Relaxed point defects in Ti2ON2 (P1)

Each is one defect in a periodic cell, named by the atoms that it adds and removes. Nearby atoms may have rearranged, and its site needn't be the most stable one. Unless it was free, the lattice is the bulk crystal's, which may come from another functional.

One O vacancy (N32O15Ti32, charge +2), loosely relaxed in r2SCAN:
79
Lattice="-5.418 3.8463 -6.6824 5.4135 -3.8564 -6.685 -5.44 -7.7077 -0.0018" pbc="T T T"
O -3.207 -4.818 -12.257
Ti -5.198 -4.961 -11.88
N -4.667 -7.082 -11.779
N -1.917 -6.234 -10.487
N -1.827 0.013 -10.501
O -2.893 -2.372 -10.444
Ti -2.671 -4.395 -10.271
N 1.158 -2.073 -10.256
N -4.695 -4.255 -10.164
O -0.744 -3.896 -10.229
Ti 0.128 -0.374 -10.22
Ti -2.607 1.823 -10.046
N -4.441 -7.03 -8.956
O -1.974 -8.913 -8.918
O -4.656 -1.2 -8.876
Ti -2.619 -0.92 -8.911
Ti -2.425 -6.847 -8.652
N -6.881 -4.837 -8.729
N 1.248 -4.799 -8.717
Ti -7.737 -3.092 -8.658
Ti 0.369 -3.064 -8.649
O -0.733 -1.297 -8.518
N -2.852 -4.939 -8.38
N -0.437 -6.845 -8.317
Ti -4.936 -5.126 -8.343
N -3.105 0.83 -8.32
Ti -7.591 -0.254 -7.257
O -0.175 -9.536 -7.205
Ti -4.876 -7.976 -7.24
O -8.822 -3.999 -7.202
O -0.721 -3.977 -7.183
O -2.863 -1.939 -7.18
N 1.28 -2.254 -7.112
N -6.879 -2.212 -7.09
Ti -7.599 -5.68 -6.991
Ti 0.5 -5.667 -7.025
Ti -4.978 -1.799 -6.968
Ti -2.31 -9.48 -6.942
N -3.006 -7.597 -6.805
N -5.705 -6.254 -6.78
N 2.379 -6.258 -6.777
N 3.578 -3.864 -6.755
N -4.685 -3.77 -6.843
Ti -2.694 -3.855 -6.697
N -5.723 0.238 -6.72
N -2.961 0.738 -5.652
N -0.304 -6.954 -5.633
Ti -8.067 -2.938 -5.573
O -0.432 -0.916 -5.587
Ti 0.038 -2.9 -5.545
O -3.147 -5.337 -5.391
Ti -5.213 -4.967 -5.36
Ti 2.747 -4.957 -5.303
N -7.156 -4.653 -5.252
N 0.933 -4.639 -5.238
Ti -2.408 -1.117 -5.207
N -1.741 -9.093 -5.056
Ti -2.201 -7.131 -5.075
N -4.402 -1.407 -5.057
Ti -4.848 0.426 -5.064
N -1.855 -3.095 -5
Ti -2.318 1.588 -3.975
Ti 0.384 -6.164 -3.933
N -4.572 -3.755 -3.8
N 0.822 -2.362 -3.8
O -5.6 -6.202 -3.736
Ti -2.616 -4.301 -3.64
Ti 0.063 -0.504 -3.574
O -3.442 -7.728 -3.53
N -1.459 -5.967 -3.455
N -1.968 -0.383 -3.478
Ti -5.356 -2.006 -3.334
Ti -5.34 -4.754 -2.312
N -1.707 -3.2 -2.263
Ti 0.288 -2.969 -1.977
O -3.473 -5.167 -1.901
N -0.108 -1.063 -1.722
Ti -2.191 -1.287 -1.642
Ti -5.357 -7.491 -0.186

One N vacancy (N31O16Ti32, charge +3), loosely relaxed in r2SCAN:
79
Lattice="-5.418 3.8463 -6.6824 5.4135 -3.8564 -6.685 -5.44 -7.7077 -0.0018" pbc="T T T"
O -3.175 -4.799 -12.302
O -0.446 -1.498 -12.071
Ti -5.066 -5.222 -11.928
N -4.572 -6.979 -11.665
N -1.874 -6.221 -10.469
N -1.865 0.099 -10.494
O -2.834 -2.334 -10.372
Ti -4.935 -2.222 -10.439
Ti -2.653 -4.358 -10.267
N -4.684 -4.181 -10.277
Ti 0.096 -0.482 -10.304
O -0.725 -3.866 -10.233
N 1.264 -2.098 -10.127
Ti -2.611 1.805 -10.029
N -4.441 -7.054 -8.982
O -1.919 -8.888 -8.877
O -4.645 -1.214 -8.885
Ti -2.589 -0.909 -8.925
N -6.89 -4.823 -8.738
N 1.249 -4.789 -8.733
Ti -2.482 -6.837 -8.642
Ti -7.736 -3.085 -8.602
Ti 0.382 -3.014 -8.611
O -0.742 -1.303 -8.569
Ti -4.958 -5.133 -8.397
N -2.868 -4.922 -8.408
N -3.114 0.851 -8.323
N -0.412 -6.869 -8.147
Ti -4.871 -7.965 -7.252
Ti -7.554 -0.272 -7.295
Ti 0.569 -5.589 -7.162
O -8.84 -3.977 -7.179
O -0.722 -3.969 -7.202
O -2.883 -1.898 -7.158
O -0.141 -9.643 -7.141
N -6.86 -2.25 -7.104
N 1.272 -2.237 -7.071
Ti -7.607 -5.678 -6.992
Ti -2.252 -9.425 -6.934
N -4.684 -3.783 -6.865
Ti -4.953 -1.775 -6.889
N -3.041 -7.565 -6.793
N -5.72 -6.251 -6.797
N 2.422 -6.266 -6.814
N 3.446 -3.784 -6.827
N -5.695 0.112 -6.803
Ti -2.704 -3.859 -6.718
Ti -7.995 -2.944 -5.572
O -0.454 -0.929 -5.571
N -2.996 0.772 -5.632
Ti 0.056 -2.958 -5.528
O -3.181 -5.326 -5.412
Ti 2.877 -4.992 -5.369
Ti -5.225 -4.949 -5.384
N 0.859 -4.838 -5.24
N -7.15 -4.652 -5.241
Ti -2.461 -1.117 -5.239
N -1.63 -8.891 -5.081
Ti -4.895 0.592 -5.06
N -1.873 -3.098 -5.022
N -4.431 -1.381 -5.031
Ti -2.464 -7.151 -4.932
Ti -2.283 1.573 -3.947
N -4.59 -3.77 -3.758
N 0.827 -2.39 -3.814
O -5.611 -6.23 -3.72
Ti -2.628 -4.299 -3.678
N -1.45 -6.057 -3.614
Ti -0.019 -0.529 -3.613
O -3.52 -7.732 -3.524
N -1.979 -0.405 -3.488
Ti -5.359 -1.992 -3.369
N -1.697 -3.215 -2.313
Ti -5.319 -4.783 -2.249
Ti 0.272 -2.971 -1.96
O -3.438 -5.194 -1.922
Ti -2.202 -1.301 -1.682
N -0.145 -1.091 -1.687
Ti -0.017 -0.059 -0.027

One N vacancy (N31O16Ti32, charge +1), loosely relaxed in r2SCAN:
79
Lattice="-5.418 3.8463 -6.6824 5.4135 -3.8564 -6.685 -5.44 -7.7077 -0.0018" pbc="T T T"
O -3.177 -4.771 -12.275
O -0.423 -1.499 -12.093
Ti -5.19 -4.956 -11.895
N -4.597 -6.942 -11.697
Ti -4.871 -2.264 -10.618
N -1.909 -6.22 -10.486
N -1.846 0.07 -10.483
O -2.869 -2.38 -10.443
Ti -2.665 -4.388 -10.259
Ti 0.099 -0.446 -10.339
N -4.672 -4.25 -10.171
O -0.736 -3.876 -10.21
N 1.259 -2.126 -10.136
Ti -2.61 1.84 -10.043
N -4.44 -7.059 -8.979
O -4.692 -1.214 -8.959
O -1.94 -8.906 -8.909
Ti -2.622 -0.895 -8.941
N -6.881 -4.816 -8.722
N 1.238 -4.822 -8.711
Ti -2.454 -6.849 -8.643
Ti 0.377 -3.084 -8.641
O -0.753 -1.318 -8.564
Ti -7.824 -3.143 -8.534
Ti -4.934 -5.146 -8.354
N -2.844 -4.942 -8.367
N -0.418 -6.865 -8.283
N -3.113 0.831 -8.314
Ti -4.89 -7.989 -7.286
Ti -7.55 -0.283 -7.287
O -0.152 -9.613 -7.184
O -8.879 -4.002 -7.173
O -0.714 -3.994 -7.151
O -2.896 -1.919 -7.187
N -6.878 -2.242 -7.096
N 1.257 -2.232 -7.103
Ti -2.278 -9.488 -6.957
Ti -7.588 -5.691 -6.976
Ti 0.52 -5.667 -6.964
N 3.453 -3.784 -6.863
Ti -4.965 -1.781 -6.917
N -3.019 -7.585 -6.824
N -5.719 -6.265 -6.787
N 2.412 -6.27 -6.795
N -4.674 -3.8 -6.835
N -5.696 0.11 -6.822
Ti -2.702 -3.854 -6.695
Ti 0.08 -2.901 -5.553
O -0.443 -0.907 -5.58
N -2.999 0.771 -5.647
N -0.369 -6.858 -5.533
Ti -8.076 -2.897 -5.524
Ti 2.937 -4.962 -5.388
O -3.115 -5.348 -5.334
Ti -5.237 -4.964 -5.347
N -7.154 -4.651 -5.251
N 1.009 -4.628 -5.235
Ti -2.447 -1.124 -5.225
N -1.722 -9.104 -5.074
Ti -2.249 -7.162 -5.106
N -4.432 -1.373 -5.05
Ti -4.876 0.577 -5.082
N -1.87 -3.073 -5.019
Ti -2.294 1.571 -3.954
N -4.599 -3.751 -3.793
N 0.845 -2.323 -3.807
O -5.591 -6.209 -3.732
Ti -2.698 -4.251 -3.68
Ti 0.054 -0.489 -3.581
O -3.395 -7.675 -3.529
N -1.956 -0.392 -3.495
Ti -5.349 -1.991 -3.324
N -1.71 -3.201 -2.302
Ti -5.338 -4.76 -2.236
O -3.41 -5.209 -1.972
Ti 0.264 -2.968 -1.989
Ti -2.225 -1.311 -1.694
N -0.132 -1.078 -1.7
Ti -5.44 -7.702 -0.013

One Ti vacancy (N32O16Ti31, charge -4), loosely relaxed in r2SCAN:
79
Lattice="-5.418 3.8463 -6.6824 5.4135 -3.8564 -6.685 -5.44 -7.7077 -0.0018" pbc="T T T"
O -3.158 -4.79 -12.277
O -0.447 -1.497 -12.074
Ti -5.2 -4.995 -11.961
N -4.576 -6.972 -11.67
N -1.908 -6.238 -10.493
N -1.873 0.079 -10.476
O -2.879 -2.38 -10.418
Ti 0.098 -0.467 -10.325
Ti -2.676 -4.39 -10.227
N -4.683 -4.272 -10.184
O -0.74 -3.893 -10.21
N 1.246 -2.133 -10.156
Ti -8.059 -5.837 -10.003
N -4.479 -7.065 -8.978
O -2.076 -8.927 -8.898
O -4.63 -1.199 -8.923
Ti -2.632 -0.895 -8.945
Ti -2.35 -6.928 -8.678
N -6.886 -4.818 -8.708
N 1.282 -4.802 -8.708
Ti 0.393 -3.073 -8.651
Ti -7.771 -3.011 -8.641
O -0.765 -1.334 -8.58
Ti -4.931 -5.161 -8.355
N -2.872 -4.93 -8.383
N -0.543 -6.625 -8.264
N -3.111 0.85 -8.296
Ti -4.854 -7.958 -7.279
O -8.851 -3.982 -7.155
O -0.72 -3.967 -7.172
O -2.871 -1.912 -7.177
O -0.204 -9.678 -7.086
N -6.847 -2.255 -7.066
N 1.262 -2.23 -7.112
Ti -2.232 -9.465 -7.036
Ti -7.554 -5.662 -6.982
Ti 0.512 -5.643 -7.035
Ti -4.955 -1.767 -6.931
N -2.998 -7.59 -6.796
N -5.714 -6.258 -6.806
N 2.437 -6.276 -6.793
N -4.665 -3.785 -6.845
N 3.433 -3.787 -6.847
N -5.69 0.122 -6.823
Ti -2.727 -3.875 -6.694
N -0.284 -6.955 -5.65
Ti -8.077 -2.915 -5.554
O -0.457 -0.926 -5.604
N -2.974 0.786 -5.629
Ti 0.06 -2.92 -5.55
O -3.142 -5.356 -5.373
Ti 2.909 -4.961 -5.377
Ti -5.209 -4.921 -5.225
N -7.15 -4.635 -5.228
N 0.987 -4.636 -5.241
Ti -2.453 -1.129 -5.212
Ti -2.167 -7.151 -5.066
N -4.418 -1.344 -5.068
Ti -4.861 0.582 -5.083
N -1.72 -9.069 -5.02
N -1.872 -3.088 -5.011
O -5.621 -6.347 -3.972
Ti 0.422 -6.173 -3.977
Ti -7.658 -6.111 -3.93
N -4.52 -3.705 -3.867
N 0.829 -2.342 -3.804
Ti -2.718 -4.31 -3.609
Ti 0.034 -0.495 -3.589
O -3.444 -7.721 -3.505
N -1.421 -6.02 -3.467
N -1.966 -0.414 -3.479
Ti -5.356 -2.08 -3.299
N -1.703 -3.181 -2.315
Ti 0.254 -2.98 -1.962
O -3.325 -5.156 -1.88
Ti -2.204 -1.307 -1.659
N -0.122 -1.08 -1.68
Ti -2.193 -4.162 -0.632
Ti -5.417 -7.661 -0.019

One Ti vacancy (N32O16Ti31, charge -3, atomic moments summing to 0.7 μB), relaxed in r2SCAN:
79
Lattice="-5.418 3.8463 -6.6824 5.4135 -3.8564 -6.685 -5.44 -7.7077 -0.0018" pbc="T T T"
O -3.164 -4.787 -12.292
O -0.446 -1.507 -12.066
Ti -5.2 -4.996 -11.97
N -4.577 -6.97 -11.673
N -1.921 -6.226 -10.495
N -1.873 0.074 -10.476
O -2.884 -2.383 -10.416
Ti 0.096 -0.464 -10.325
Ti -2.695 -4.389 -10.23
N -4.688 -4.268 -10.187
O -0.743 -3.887 -10.203
N 1.241 -2.131 -10.152
Ti -8.058 -5.846 -10.014
N -4.479 -7.062 -8.976
O -2.083 -8.922 -8.897
O -4.631 -1.208 -8.911
Ti -2.634 -0.902 -8.94
Ti -2.355 -6.936 -8.69
N -6.895 -4.822 -8.71
N 1.278 -4.777 -8.7
Ti 0.387 -3.058 -8.634
Ti -7.783 -3.018 -8.642
O -0.766 -1.33 -8.572
Ti -4.933 -5.16 -8.369
N -2.873 -4.932 -8.379
N -0.52 -6.648 -8.295
N -3.11 0.847 -8.292
Ti -4.85 -7.969 -7.281
O -8.853 -3.986 -7.156
O -0.726 -3.968 -7.168
O -2.877 -1.916 -7.166
O -0.201 -9.68 -7.087
N -6.863 -2.251 -7.083
N 1.262 -2.223 -7.101
Ti -2.228 -9.469 -7.03
Ti -7.586 -5.66 -6.996
Ti 0.527 -5.648 -7.032
Ti -4.96 -1.78 -6.925
N -2.994 -7.587 -6.801
N -5.72 -6.26 -6.8
N 2.434 -6.272 -6.798
N -4.679 -3.794 -6.841
N 3.434 -3.791 -6.846
N -5.687 0.112 -6.812
Ti -2.733 -3.886 -6.688
N -0.286 -6.95 -5.656
Ti 0.067 -2.919 -5.551
O -0.456 -0.923 -5.6
N -2.981 0.777 -5.624
Ti -8.08 -2.909 -5.549
O -3.134 -5.352 -5.375
Ti 2.917 -4.96 -5.369
Ti -5.242 -5.009 -5.303
N -7.143 -4.641 -5.237
N 0.99 -4.639 -5.243
Ti -2.454 -1.126 -5.204
Ti -2.166 -7.152 -5.074
Ti -4.869 0.575 -5.073
N -1.72 -9.07 -5.027
N -1.864 -3.092 -5.005
N -4.419 -1.378 -5.045
O -5.606 -6.321 -3.951
Ti 0.43 -6.166 -3.979
Ti -7.673 -6.112 -3.917
N -4.507 -3.659 -3.851
N 0.83 -2.347 -3.802
Ti -2.606 -4.324 -3.611
Ti 0.041 -0.504 -3.586
O -3.446 -7.722 -3.515
N -1.421 -6.006 -3.466
N -1.962 -0.401 -3.476
Ti -5.384 -2.002 -3.274
N -1.682 -3.181 -2.313
Ti 0.271 -2.976 -1.954
O -3.327 -5.139 -1.923
Ti -2.207 -1.299 -1.66
N -0.121 -1.076 -1.68
Ti -2.181 -4.152 -0.63
Ti -5.422 -7.665 -0.014

One interstitial O atom (N32O17Ti32, charge -2), loosely relaxed in r2SCAN:
81
Lattice="-5.418 3.8463 -6.6824 5.4135 -3.8564 -6.685 -5.44 -7.7077 -0.0018" pbc="T T T"
O -3.192 -4.775 -12.342
O -0.405 -1.469 -12.116
Ti -5.129 -4.987 -11.884
N -4.579 -6.946 -11.689
O -2.913 -2.372 -10.659
N -1.874 0.03 -10.474
N -1.921 -6.168 -10.448
O -0.672 -3.921 -10.373
Ti 0.109 -0.449 -10.332
N -4.625 -4.259 -10.134
N 1.207 -2.12 -10.117
Ti -2.634 -4.298 -10.049
Ti -2.619 1.805 -9.996
N -4.421 -7.058 -8.991
Ti -2.601 -1.094 -8.997
O -1.942 -8.96 -8.893
O -4.59 -1.261 -8.933
Ti -2.47 -6.921 -8.664
N -6.876 -4.825 -8.712
N 1.176 -4.789 -8.728
Ti -5.106 0.861 -8.658
Ti -7.726 -3.082 -8.65
Ti 0.093 -3.083 -8.627
O -2.028 -3.025 -8.632
O -0.672 -1.127 -8.533
N -0.395 -6.904 -8.316
Ti -4.917 -5.205 -8.35
N -3.12 0.854 -8.313
N -2.898 -5.153 -8.221
Ti -7.562 -0.276 -7.3
O -0.165 -9.621 -7.164
Ti -4.868 -7.994 -7.235
O -8.851 -3.976 -7.169
N 1.187 -2.258 -7.093
N -6.871 -2.228 -7.104
Ti -7.598 -5.671 -6.999
Ti 0.54 -5.7 -7.027
O -0.663 -4.133 -7.028
O -2.921 -1.631 -7.036
Ti -2.291 -9.502 -6.924
N 3.462 -3.778 -6.906
N -4.631 -3.737 -6.86
Ti -2.661 -3.696 -6.865
Ti -4.971 -1.735 -6.902
N -3.009 -7.639 -6.792
N -5.706 -6.251 -6.779
N 2.427 -6.249 -6.844
N -5.697 0.127 -6.828
N -0.289 -6.956 -5.64
N -3.007 0.815 -5.616
Ti -8.056 -2.882 -5.538
Ti 0.075 -2.903 -5.539
O -0.421 -0.885 -5.531
O -3.161 -5.391 -5.362
Ti -5.176 -4.927 -5.379
Ti 2.884 -4.935 -5.407
N -7.132 -4.614 -5.237
N 1.001 -4.625 -5.233
Ti -2.499 -1.094 -5.193
N -1.714 -9.1 -5.05
Ti -2.179 -7.132 -5.074
N -1.908 -3.061 -5.067
Ti -4.884 0.629 -5.078
N -4.42 -1.373 -5.033
Ti 0.42 -6.126 -4.005
Ti -2.312 1.585 -3.937
N -4.565 -3.765 -3.806
N 0.831 -2.358 -3.799
O -5.586 -6.203 -3.744
Ti -2.628 -4.303 -3.717
Ti 0.056 -0.494 -3.575
O -3.446 -7.735 -3.517
N -1.437 -5.977 -3.466
N -1.958 -0.338 -3.455
Ti -5.349 -2.009 -3.344
Ti -5.326 -4.787 -2.261
N -1.719 -3.203 -2.332
O -3.461 -5.187 -1.92
Ti -2.233 -1.286 -1.707
N -0.12 -1.093 -1.694
Ti -5.413 -7.7 -0.033

One interstitial N atom (N33O16Ti32, charge +1), loosely relaxed in r2SCAN:
81
Lattice="-5.418 3.8463 -6.6824 5.4135 -3.8564 -6.685 -5.44 -7.7077 -0.0018" pbc="T T T"
O -3.152 -4.87 -12.317
O -0.421 -1.516 -12.101
Ti -5.167 -4.994 -11.95
N -4.713 -6.96 -11.662
O -2.862 -2.39 -10.465
N -1.875 0.059 -10.508
N -1.898 -6.23 -10.435
Ti -2.662 -4.374 -10.277
Ti 0.065 -0.507 -10.33
N -4.676 -4.253 -10.206
O -0.724 -3.893 -10.229
N 1.281 -2.133 -10.162
Ti -2.631 1.806 -10.082
N -4.434 -7.069 -9.005
O -4.592 -1.168 -9.002
Ti -2.621 -0.904 -8.956
O -1.925 -8.915 -8.933
N -6.927 -4.807 -8.77
N 1.265 -4.822 -8.731
Ti 0.396 -3.083 -8.669
Ti -2.459 -6.857 -8.639
O -0.739 -1.331 -8.598
Ti -4.935 -5.147 -8.397
N -2.854 -4.945 -8.4
N -0.396 -6.866 -8.321
N -3.103 0.85 -8.329
N -6.607 -2.364 -7.608
Ti -4.869 -7.985 -7.299
O -0.161 -9.636 -7.202
O -0.702 -4.014 -7.198
O -2.831 -1.907 -7.186
O -8.796 -3.891 -7.144
N 1.261 -2.24 -7.122
Ti -2.27 -9.497 -6.976
Ti -7.597 -5.628 -7.013
Ti 0.519 -5.647 -7.023
Ti -4.817 -1.755 -6.985
N -4.623 -3.798 -6.866
N 3.466 -3.792 -6.869
N -3.01 -7.595 -6.844
N 2.441 -6.264 -6.814
N -5.718 -6.247 -6.834
N -5.708 0.084 -6.831
Ti -2.676 -3.904 -6.704
N -6.64 -2.4 -6.384
N -0.27 -6.944 -5.69
N -2.977 0.771 -5.677
Ti 0.083 -2.924 -5.574
O -0.41 -0.911 -5.596
O -3.14 -5.356 -5.435
Ti -5.194 -4.98 -5.377
Ti 2.923 -4.962 -5.359
N 1.005 -4.656 -5.28
Ti -8.215 -3.046 -5.302
Ti -2.447 -1.118 -5.253
Ti -2.138 -7.133 -5.161
N -7.14 -4.689 -5.232
N -1.716 -9.083 -5.102
Ti -4.856 0.565 -5.1
N -1.847 -3.107 -5.035
N -4.341 -1.347 -4.997
Ti 0.419 -6.148 -3.984
Ti -2.262 1.542 -3.962
N -4.562 -3.79 -3.811
N 0.826 -2.385 -3.822
O -3.479 -7.761 -3.672
O -5.573 -6.244 -3.75
Ti -2.613 -4.296 -3.689
Ti 0.022 -0.531 -3.64
N -1.486 -6.009 -3.535
N -1.944 -0.407 -3.505
Ti -5.324 -1.992 -3.362
Ti -5.336 -4.752 -2.256
N -1.707 -3.178 -2.328
Ti -2.542 -7.011 -2.195
Ti 0.287 -3 -1.99
O -3.418 -5.168 -1.876
Ti -2.191 -1.272 -1.709
N -0.093 -1.076 -1.712
Ti -2.189 -4.006 -0.626
Ti 0.012 -0.019 -0.042

One interstitial N atom (N33O16Ti32, charge +3), loosely relaxed in r2SCAN:
81
Lattice="-5.418 3.8463 -6.6824 5.4135 -3.8564 -6.685 -5.44 -7.7077 -0.0018" pbc="T T T"
O -3.119 -4.759 -12.209
O -0.427 -1.495 -12.07
Ti -5.22 -4.978 -11.921
N -4.611 -6.932 -11.703
N -1.798 -6.429 -10.629
N -1.869 0.061 -10.467
O -2.856 -2.406 -10.377
Ti -2.721 -4.28 -10.252
Ti 0.095 -0.457 -10.335
N -4.692 -4.24 -10.179
O -0.723 -3.968 -10.216
N 1.233 -2.142 -10.118
Ti -2.624 1.85 -10.041
N -4.417 -7.073 -8.966
O -4.622 -1.19 -8.915
Ti -2.622 -0.905 -8.932
O -2.024 -9.005 -8.759
N -6.89 -4.823 -8.737
N 1.279 -4.802 -8.692
Ti -7.757 -3.066 -8.695
Ti 0.361 -3.064 -8.625
O -0.75 -1.313 -8.562
Ti -2.495 -6.894 -8.451
N -0.437 -6.833 -8.353
Ti -4.945 -5.153 -8.377
N -2.841 -4.951 -8.421
N -3.096 0.849 -8.282
Ti -4.931 -7.996 -7.259
Ti -7.568 -0.267 -7.289
O -0.157 -9.623 -7.17
O -0.716 -4.013 -7.161
O -2.863 -1.912 -7.175
Ti -7.634 -5.72 -7.074
O -8.829 -4.05 -7.145
N -6.886 -2.232 -7.128
N 1.23 -2.235 -7.081
Ti 0.538 -5.677 -6.964
Ti -4.978 -1.769 -6.95
Ti -2.306 -9.536 -6.922
N -3.043 -7.574 -6.761
N 2.427 -6.273 -6.782
N -5.74 -6.24 -6.767
N -4.661 -3.805 -6.832
N 3.451 -3.797 -6.829
N -5.694 0.114 -6.813
Ti -2.653 -3.816 -6.731
Ti -8.217 -2.807 -5.757
N -0.303 -6.939 -5.66
O -0.436 -0.906 -5.561
N -2.965 0.817 -5.592
Ti 0.082 -2.928 -5.536
O -3.112 -5.363 -5.412
Ti -4.984 -5.027 -5.388
Ti 2.935 -4.959 -5.366
N 0.998 -4.659 -5.231
Ti -2.444 -1.134 -5.246
N -7.167 -4.489 -5.059
N -4.405 -1.367 -5.074
Ti -4.88 0.582 -5.077
N -1.721 -9.076 -5.027
Ti -2.158 -7.142 -5.05
N -1.862 -3.085 -5.03
Ti 0.411 -6.13 -3.956
N -6.821 -3.826 -3.981
Ti -2.309 1.436 -3.854
N -4.448 -3.742 -3.815
N 0.837 -2.354 -3.789
O -5.648 -6.195 -3.743
Ti -2.585 -4.283 -3.633
Ti 0.067 -0.516 -3.58
O -3.463 -7.705 -3.529
N -1.438 -5.99 -3.464
N -1.968 -0.434 -3.477
Ti -5.183 -1.936 -3.284
Ti -5.406 -4.736 -2.313
N -1.692 -3.189 -2.293
Ti 0.261 -2.998 -1.969
O -3.466 -5.161 -1.896
Ti -2.19 -1.31 -1.658
N -0.124 -1.079 -1.687
Ti 0.004 -0.007 -0.026

One interstitial N atom (N33O16Ti32, charge -1), loosely relaxed in r2SCAN:
81
Lattice="-5.418 3.8463 -6.6824 5.4135 -3.8564 -6.685 -5.44 -7.7077 -0.0018" pbc="T T T"
O -3.207 -4.797 -12.337
O -0.435 -1.501 -12.08
Ti -5.225 -5.013 -11.926
N -4.611 -6.964 -11.69
Ti -2.687 -4.266 -10.466
O -2.895 -2.341 -10.47
N -1.877 0.069 -10.462
N -1.952 -6.179 -10.45
O -0.714 -3.859 -10.291
Ti 0.072 -0.465 -10.325
N -4.735 -4.256 -10.242
N 1.261 -2.126 -10.127
Ti -2.617 1.838 -9.981
N -4.464 -7.066 -8.998
O -1.958 -8.963 -8.881
O -4.636 -1.227 -8.905
Ti -2.653 -0.921 -8.908
Ti -2.468 -7.05 -8.703
N -6.861 -4.841 -8.684
N 1.211 -4.835 -8.704
N -2.854 -4.339 -8.576
Ti -7.734 -3.12 -8.617
Ti 0.352 -3.088 -8.627
O -0.763 -1.339 -8.572
Ti -4.809 -5.107 -8.367
N -0.432 -6.904 -8.312
N -3.123 0.835 -8.286
N -2.8 -5.405 -7.756
Ti -4.908 -8.002 -7.257
Ti -7.555 -0.297 -7.271
O -0.197 -9.65 -7.163
O -8.869 -3.999 -7.155
O -0.716 -3.977 -7.133
N 1.232 -2.272 -7.098
N -6.887 -2.249 -7.076
O -2.881 -1.824 -7.108
Ti -7.564 -5.683 -6.968
Ti 0.505 -5.674 -6.986
Ti -2.298 -9.522 -6.913
N 3.444 -3.812 -6.858
Ti -4.955 -1.79 -6.906
N -3.058 -7.693 -6.777
N -5.707 -6.284 -6.753
N 2.398 -6.277 -6.781
N -4.706 -3.761 -6.757
N -5.71 0.109 -6.79
Ti -5.402 3.817 -6.683
Ti -2.714 -3.865 -6.606
N -0.361 -6.936 -5.662
O -0.448 -0.933 -5.561
N -2.987 0.759 -5.633
Ti -8.077 -2.948 -5.545
Ti 0.051 -2.924 -5.542
Ti 2.881 -4.94 -5.368
Ti -5.212 -4.995 -5.344
O -3.216 -5.397 -5.241
N -7.164 -4.657 -5.221
N 0.967 -4.649 -5.246
Ti -2.486 -1.14 -5.204
Ti -2.22 -7.145 -5.069
Ti -4.882 0.576 -5.066
N -1.752 -9.109 -5.038
N -1.878 -3.097 -4.952
N -4.432 -1.386 -5.027
Ti 0.365 -6.155 -3.969
Ti -2.297 1.521 -3.953
N -4.597 -3.766 -3.768
N 0.814 -2.375 -3.779
O -5.615 -6.237 -3.693
Ti -2.656 -4.318 -3.617
Ti 0.044 -0.533 -3.556
O -3.458 -7.753 -3.488
N -1.97 -0.411 -3.461
N -1.462 -5.995 -3.429
Ti -5.402 -2.016 -3.315
N -1.721 -3.217 -2.276
Ti -5.326 -4.787 -2.244
Ti 0.261 -3.008 -1.961
O -3.47 -5.186 -1.88
Ti -2.234 -1.319 -1.667
N -0.137 -1.111 -1.679

One interstitial N atom (N33O16Ti32, charge -3), loosely relaxed in r2SCAN:
81
Lattice="-5.418 3.8463 -6.6824 5.4135 -3.8564 -6.685 -5.44 -7.7077 -0.0018" pbc="T T T"
O -3.218 -4.788 -12.388
O -0.404 -1.467 -12.126
Ti -5.12 -4.988 -11.874
N -4.577 -6.946 -11.689
O -2.921 -2.383 -10.688
N -1.916 -6.166 -10.45
N -1.875 0.019 -10.472
O -0.655 -3.933 -10.41
Ti 0.109 -0.444 -10.331
N -4.622 -4.261 -10.134
N 1.194 -2.108 -10.13
Ti -2.61 -4.277 -10.025
Ti -2.619 1.794 -9.99
N -4.415 -7.049 -8.996
Ti -2.598 -1.168 -9.006
O -1.949 -8.96 -8.893
O -4.591 -1.256 -8.938
Ti -2.471 -6.916 -8.669
N -6.87 -4.821 -8.711
N 1.166 -4.809 -8.728
Ti -5.089 0.863 -8.65
Ti -7.724 -3.08 -8.648
Ti 0.029 -3.069 -8.632
N -1.99 -3.021 -8.636
O -0.655 -1.089 -8.519
N -0.393 -6.916 -8.312
Ti -4.911 -5.204 -8.35
N -3.144 0.904 -8.297
N -2.898 -5.165 -8.2
Ti -7.558 -0.276 -7.306
O -0.172 -9.627 -7.17
Ti -4.866 -7.991 -7.227
O -8.853 -3.972 -7.172
N -6.868 -2.231 -7.105
N 1.177 -2.249 -7.072
Ti -7.595 -5.662 -7.001
Ti 0.547 -5.709 -7.033
O -0.649 -4.16 -7.003
O -2.931 -1.594 -7.039
Ti -2.301 -9.5 -6.919
N 3.455 -3.776 -6.91
N -4.625 -3.733 -6.856
Ti -2.621 -3.676 -6.906
Ti -4.967 -1.739 -6.898
N -3.003 -7.638 -6.792
N 2.433 -6.25 -6.842
N -5.702 -6.248 -6.777
N -5.697 0.125 -6.828
N -0.291 -6.961 -5.637
N -3.002 0.818 -5.614
Ti -8.056 -2.884 -5.534
Ti 0.083 -2.904 -5.536
O -0.419 -0.878 -5.52
Ti -5.163 -4.918 -5.391
Ti 2.885 -4.922 -5.405
O -3.192 -5.428 -5.32
N -7.135 -4.61 -5.233
N 1.007 -4.624 -5.223
Ti -2.502 -1.096 -5.193
Ti -2.18 -7.14 -5.069
N -1.904 -3.057 -5.071
Ti -4.877 0.635 -5.088
N -1.719 -9.107 -5.049
N -4.414 -1.382 -5.036
Ti 0.416 -6.128 -4.009
Ti -2.319 1.59 -3.938
N -4.562 -3.766 -3.807
N 0.831 -2.36 -3.793
O -5.593 -6.204 -3.734
Ti -2.628 -4.297 -3.724
Ti 0.05 -0.489 -3.572
O -3.447 -7.74 -3.507
N -1.434 -5.978 -3.463
N -1.965 -0.337 -3.454
Ti -5.343 -2.013 -3.342
Ti -5.329 -4.793 -2.261
N -1.731 -3.202 -2.334
O -3.463 -5.194 -1.925
Ti -2.245 -1.292 -1.708
N -0.129 -1.088 -1.696
Ti -5.418 -7.699 -0.039
